Relaxed structures: Fm-3m CoO(100) on F-43m InP(100)

2 cells of CoO(100) on 2 of InP(100), with [011] along [001]; the film is strained by −1.2% and −1.3% in the plane and +1.0% along its normal. The learned potential PET-MAD placed the film on the substrate, for up to three pairs of terminations. DFT then relaxed up to 6 Å on each side of the interface, with the rest of the substrate held and the rest of the film rigid, and the same atoms of each slab alone.

The strained slab of Fm-3m CoO(100) alone (44 Co and 44 O atoms), relaxed in r2SCAN+rVV10:
88
Lattice="4.162 4.162 0 -4.162 4.162 0 0 0 34.56" pbc="T T F"
Co 0.044 2.048 6.674
O -2.049 2.06 6.656
O -4.13 4.141 6.656
Co -2.037 4.129 6.674
O 0.032 4.141 6.656
Co 2.125 4.129 6.674
O -2.049 6.222 6.656
Co 0.044 6.21 6.674
Co -2.061 2.073 8.773
O 0.018 2.075 8.791
Co -4.142 4.154 8.773
O -2.063 4.156 8.791
Co 0.02 4.154 8.773
O 2.099 4.156 8.791
Co -2.061 6.235 8.773
O 0.018 6.237 8.791
O -2.057 2.071 10.905
Co 0.023 2.071 10.903
O -4.138 4.152 10.905
Co -2.058 4.152 10.903
O 0.024 4.152 10.905
Co 2.104 4.152 10.903
O -2.057 6.233 10.905
Co 0.023 6.233 10.903
Co -2.055 2.071 13.021
O 0.026 2.071 13.021
Co -4.136 4.152 13.021
O -2.055 4.152 13.021
Co 0.026 4.152 13.021
O 2.107 4.152 13.021
Co -2.055 6.233 13.021
O 0.026 6.233 13.021
O -2.058 2.073 15.15
Co 0.023 2.073 15.15
O -4.139 4.154 15.15
Co -2.058 4.154 15.15
O 0.023 4.154 15.15
Co 2.104 4.154 15.15
O -2.058 6.235 15.15
Co 0.023 6.235 15.15
Co -2.061 2.076 17.278
O 0.02 2.076 17.278
Co -4.142 4.157 17.278
O -2.061 4.157 17.278
Co 0.02 4.157 17.278
O 2.101 4.157 17.278
Co -2.061 6.238 17.278
O 0.02 6.238 17.278
O -2.063 2.079 19.407
Co 0.018 2.079 19.407
O -4.144 4.16 19.407
Co -2.063 4.16 19.407
O 0.018 4.16 19.407
Co 2.099 4.16 19.407
O -2.063 6.241 19.407
Co 0.018 6.241 19.407
Co -2.066 2.081 21.535
O 0.015 2.081 21.535
Co -4.147 4.162 21.535
O -2.066 4.162 21.535
Co 0.015 4.162 21.535
O 2.096 4.162 21.535
Co -2.066 6.243 21.535
O 0.015 6.243 21.535
O -2.066 2.08 23.625
Co 0.015 2.08 23.642
O -4.147 4.161 23.624
Co -2.066 4.161 23.642
O 0.015 4.161 23.625
Co 2.096 4.161 23.642
O -2.066 6.242 23.624
Co 0.015 6.242 23.642
Co -2.067 2.079 25.742
O 0.014 2.079 25.723
Co -4.148 4.16 25.742
O -2.068 4.16 25.722
Co 0.014 4.16 25.742
O 2.095 4.16 25.723
Co -2.067 6.241 25.742
O 0.013 6.241 25.722
Co 0.015 2.078 27.836
O -4.148 4.159 27.85
Co -2.066 4.159 27.836
Co 2.096 4.159 27.836
O -2.067 6.24 27.85
Co 0.015 6.24 27.836
O -2.067 2.078 27.851
O 0.014 4.159 27.851

The interface (44 Co, 16 In, 44 O and 16 P atoms), relaxed in r2SCAN+rVV10:
120
Lattice="4.162 4.162 0 -4.162 4.162 0 0 0 61.44" pbc="T T F"
P 0.004 6.188 6.675
In -1.606 6.25 8.498
In 1.603 6.253 8.508
P -2.086 4.17 9.909
P 2.081 4.167 9.906
In -0.003 0.025 11.405
In -0.002 4.137 11.4
P 0 2.081 12.869
P 0 6.243 12.869
In -2.081 2.081 14.34
In 2.081 2.081 14.34
P -2.081 4.162 15.812
P 2.081 4.162 15.812
In 0 0 17.283
In 0 4.162 17.283
P 0 2.081 18.755
P 0 6.243 18.755
In -2.081 2.081 20.226
In 2.081 2.081 20.226
P -2.081 4.162 21.698
P 2.081 4.162 21.698
In 0 0 23.169
In 0 4.162 23.169
P 0 2.081 24.641
P 0 6.243 24.641
In -2.091 2.107 26.134
In -2.063 6.259 26.175
P -2.138 4.158 27.69
P 2.059 4.217 27.669
In -0.046 3.836 29.125
In -0.066 0.391 29.211
P 0.66 2.162 30.833
Co 0.077 2.442 33.139
O 0.129 0.335 33.534
O -1.964 2.425 33.489
O 2.228 2.429 33.548
Co -1.96 4.522 33.475
O 0.127 4.506 33.483
Co 2.221 4.49 33.493
Co 0.135 6.577 33.5
Co 0.104 0.4 35.596
Co -1.96 2.466 35.594
Co 2.164 2.462 35.599
O -1.97 4.534 35.637
Co 0.1 4.524 35.591
O 2.181 4.548 35.636
O 0.107 6.62 35.642
O 0.109 2.456 35.655
Co 0.107 2.466 37.744
Co -1.973 4.545 37.748
Co 2.187 4.548 37.747
Co 0.107 6.627 37.744
O 0.109 0.38 37.763
O -1.974 2.463 37.767
O 2.192 2.463 37.762
O 0.11 4.547 37.766
Co 0.104 0.388 39.887
Co -1.977 2.469 39.887
O 0.104 2.469 39.887
Co 2.185 2.469 39.887
O -1.977 4.55 39.887
Co 0.104 4.55 39.887
O 2.185 4.55 39.887
O 0.104 6.631 39.887
O 0.101 0.391 42.015
O -1.98 2.472 42.015
Co 0.101 2.472 42.015
O 2.182 2.472 42.015
Co -1.98 4.553 42.015
O 0.101 4.553 42.015
Co 2.182 4.553 42.015
Co 0.101 6.634 42.015
Co 0.099 0.394 44.144
Co -1.982 2.475 44.144
O 0.099 2.475 44.144
Co 2.18 2.475 44.144
O -1.983 4.556 44.144
Co 0.099 4.556 44.144
O 2.18 4.556 44.144
O 0.099 6.637 44.144
O 0.096 0.396 46.272
O -1.985 2.477 46.272
Co 0.096 2.477 46.272
O 2.177 2.477 46.272
Co -1.985 4.558 46.272
O 0.096 4.558 46.272
Co 2.177 4.558 46.272
Co 0.096 6.639 46.272
Co 0.093 0.399 48.401
Co -1.988 2.48 48.401
O 0.093 2.48 48.401
Co 2.174 2.48 48.401
O -1.988 4.561 48.401
Co 0.093 4.561 48.401
O 2.174 4.561 48.401
O 0.093 6.642 48.401
O 0.093 0.398 50.49
O -1.988 2.478 50.49
Co 0.093 2.478 50.508
O 2.174 2.479 50.49
Co -1.988 4.56 50.508
O 0.093 4.559 50.49
Co 2.174 4.559 50.508
Co 0.093 6.641 50.508
Co 0.092 0.396 52.607
Co -1.989 2.478 52.608
O 0.092 2.477 52.589
Co 2.173 2.477 52.607
O -1.99 4.559 52.588
Co 0.092 4.559 52.608
O 2.173 4.558 52.589
O 0.092 6.64 52.588
O 0.093 0.396 54.716
O -1.988 2.476 54.717
Co 0.093 2.476 54.702
O 2.174 2.477 54.716
Co -1.988 4.557 54.701
O 0.093 4.558 54.717
Co 2.174 4.557 54.702
Co 0.093 6.638 54.701
